Relaxed crystal structures

LuMnFeO4 (R3m), relaxed in r2SCAN+U:
{"group": "R3m", "cell": {"a": 3.422, "c": 26.023}, "sites": [["Lu", "3a", 0, 0, 0], ["Mn", "3a", 0, 0, 0.2139], ["Fe", "3a", 0, 0, 0.7814], ["O", "3a", 0, 0, 0.1145], ["O", "3a", 0, 0, 0.2924], ["O", "3a", 0, 0, 0.7059], ["O", "3a", 0, 0, 0.8573]]}

MnFeGaO4 (Cm), relaxed in r2SCAN+U:
{"group": "Im", "cell": {"a": 6.031, "b": 5.962, "c": 8.503, "beta": 89.9}, "sites": [["Ga", "2a", 0, 0, 0], ["Mn", "2a", 0.5177, 0, 0.2487], ["Ga", "2a", 0.2584, 0, 0.6208], ["Mn", "2a", 0.7621, 0, 0.6247], ["Fe", "4b", 0.5108, 0.2551, 0.8772], ["O", "2a", 0.2636, 0, 0.8675], ["O", "2a", 0.7444, 0, 0.8748], ["O", "2a", 0.2429, 0, 0.3838], ["O", "2a", 0.7929, 0, 0.3754], ["O", "4b", 0.9961, 0.2601, 0.1285], ["O", "4b", 0.5276, 0.271, 0.1084]]}

LiFeSnO4 (Cmc21), relaxed in r2SCAN+U:
{"group": "Cmc2_1", "cell": {"a": 5.97, "b": 10.582, "c": 9.748}, "sites": [["Sn", "4a", 0, 0.1682, 0.25], ["Sn", "4a", 0, 0.3335, 0.5271], ["Fe", "8b", 0.2536, 0.913, 0.2524], ["Li", "4a", 0, 0.0088, 0.5297], ["Li", "4a", 0, 0.6615, 0.4368], ["O", "4a", 0, -0.0021, 0.3464], ["O", "4a", 0, 0.3337, 0.1412], ["O", "4a", 0, 0.4779, 0.3785], ["O", "8b", 0.7274, 0.7572, 0.3796], ["O", "4a", 0, 0.1663, 0.6364], ["O", "8b", 0.2439, 0.9219, 0.6333]]}

MnFeSiO4 (Cmc21), relaxed in r2SCAN+U:
{"group": "Cmc2_1", "cell": {"a": 5.985, "b": 10.436, "c": 9.62}, "sites": [["Mn", "4a", 0, 0.1787, 0.25], ["Mn", "4a", 0, 0.3307, 0.5272], ["Fe", "8b", 0.2594, 0.9169, 0.2522], ["Si", "4a", 0, -0.0004, 0.5363], ["Si", "4a", 0, 0.6687, 0.429], ["O", "4a", 0, 0.0026, 0.3697], ["O", "4a", 0, 0.3368, 0.1011], ["O", "4a", 0, 0.5204, 0.3638], ["O", "8b", 0.7747, 0.7457, 0.3732], ["O", "4a", 0, 0.1424, 0.611], ["O", "8b", 0.2181, 0.9282, 0.6046]]}

MnFeSiO4 (Cmc21), relaxed in HSE06:
{"group": "Cmc2_1", "cell": {"a": 5.743, "b": 10.743, "c": 9.58}, "sites": [["Mn", "4a", 0, 0.1724, 0.25], ["Mn", "4a", 0, 0.3196, 0.5332], ["Fe", "8b", 0.2932, 0.9225, 0.2497], ["Si", "4a", 0, 0.002, 0.5342], ["Si", "4a", 0, 0.682, 0.4267], ["O", "4a", 0, 0.0015, 0.3664], ["O", "4a", 0, 0.3238, 0.0994], ["O", "4a", 0, 0.5409, 0.363], ["O", "8b", 0.7659, 0.7576, 0.3728], ["O", "4a", 0, 0.138, 0.6113], ["O", "8b", 0.2267, 0.933, 0.6049]]}

MnFeSiO4 (P21), relaxed in r2SCAN+U:
{"group": "P2_1", "cell": {"a": 5.947, "b": 9.658, "c": 5.988, "beta": 119.41}, "sites": [["Mn", "2a", 0.1775, 0, 0.327], ["Mn", "2a", 0.1792, 0.0005, 0.8538], ["Fe", "2a", 0.3373, 0.7276, 0.1615], ["Fe", "2a", 0.3424, 0.4998, 0.6638], ["Si", "2a", 0.0057, 0.7178, 0.4971], ["Si", "2a", 0.3286, 0.3194, 0.1632], ["O", "2a", 0.0027, 0.884, 0.5027], ["O", "2a", 0.0248, 0.3725, 0.0118], ["O", "2a", 0.1525, 0.65, 0.3502], ["O", "2a", 0.1528, 0.6449, 0.7834], ["O", "2a", 0.2844, 0.1488, 0.6454], ["O", "2a", 0.3361, 0.1477, 0.1702], ["O", "2a", 0.4727, 0.3807, 0.4605], ["O", "2a", 0.4792, 0.375, 0.0086]]}

CoFeSiO4 (Cmc21), relaxed in r2SCAN+U:
{"group": "Cmc2_1", "cell": {"a": 5.886, "b": 10.231, "c": 9.548}, "sites": [["Co", "4a", 0, 0.1693, 0.25], ["Co", "4a", 0, 0.3335, 0.5166], ["Fe", "8b", 0.2593, 0.9112, 0.2463], ["Si", "4a", 0, -0.0006, 0.5332], ["Si", "4a", 0, 0.6654, 0.4292], ["O", "4a", 0, -0.0033, 0.3646], ["O", "4a", 0, 0.3339, 0.1033], ["O", "4a", 0, 0.512, 0.3745], ["O", "8b", 0.7693, 0.7419, 0.371], ["O", "4a", 0, 0.1479, 0.599], ["O", "8b", 0.2198, 0.9254, 0.6048]]}

MnFeSiO4 (Ima2), relaxed in r2SCAN+U:
{"group": "Ima2", "cell": {"a": 11.692, "b": 8.567, "c": 5.868}, "sites": [["Mn", "4a", 0, 0, 0], ["Mn", "4b", 0.25, 0.0298, 0.0009], ["Fe", "8c", 0.1219, 0.7497, 0.7517], ["Si", "8c", 0.1227, 0.113, 0.5014], ["O", "4b", 0.25, 0.2078, 0.5001], ["O", "4b", 0.25, 0.7232, 0.4893], ["O", "8c", 0.0172, 0.2389, 0.5057], ["O", "8c", 0.1231, 0.0064, 0.271], ["O", "8c", 0.1232, 0.0067, 0.7312]]}
